Relaxed surfaces of Tl2OsO6 (P42/mnm)

Miller indices refer to the conventional cell with roughly a = 5.0 Å, c = 10.0 Å. A slab's termination, or an adsorbate's site, needn't be the most stable one. Unless it was free, the lattice is the bulk crystal's, which may come from another functional.

A (102) slab (36 O, 6 Os and 12 Tl atoms), relaxed in r2SCAN with the first 22 atoms held:
54
Lattice="4.8634 0 0 0 14.1214 0 0 0 26.5404" pbc="T T F"
Tl 2.432 4.488 11.193
O 3.717 13.692 11.457
O 1.285 6.537 11.557
Tl 0 1.62 11.822
O 3.321 11.123 12.015
O 3.974 7.881 12.289
Os 2.432 12.807 12.389
O 0.889 3.612 12.489
O 1.543 0.37 12.763
Tl 0 9.873 12.955
O 3.579 4.957 13.22
O 1.147 11.922 13.32
Tl 2.432 7.006 13.585
O 3.974 2.387 13.778
O 3.321 13.267 14.052
Os 0 4.072 14.152
O 1.543 8.998 14.251
O 0.889 5.756 14.526
Tl 2.432 1.138 14.718
O 3.717 10.342 14.983
O 1.285 3.187 15.083
Tl 0 12.391 15.348
O 1.479 2.11 7.248
Tl 4.849 5.051 7.996
O 3.842 2.844 8.233
Os 2.325 2.141 8.741
O 2.98 0.503 8.842
Tl 0.31 13.451 8.793
O 1.044 7.311 9.074
O 1.684 3.906 9.2
O 3.609 8.366 9.702
O 0.908 1.485 9.78
Tl 2.434 10.441 9.913
O 3.998 5.909 10.302
Os 0.05 7.477 10.49
O 3.171 2.504 10.789
O 1.467 12.561 10.899
O 0.885 9.106 11.021
O 3.316 7.773 15.519
O 3.898 4.318 15.641
O 0.739 0.253 15.752
Os 2.481 9.401 16.05
O 1.566 10.97 16.239
Tl 0.002 6.438 16.628
O 3.339 1.273 16.761
O 1.177 8.513 16.838
O 4.115 12.973 17.34
O 3.476 9.568 17.466
O 0.548 2.254 17.699
Tl 2.742 3.428 17.748
Os 4.756 0.616 17.8
O 1.411 14.035 18.307
Tl 2.418 11.828 18.544
O 3.911 0.648 19.293
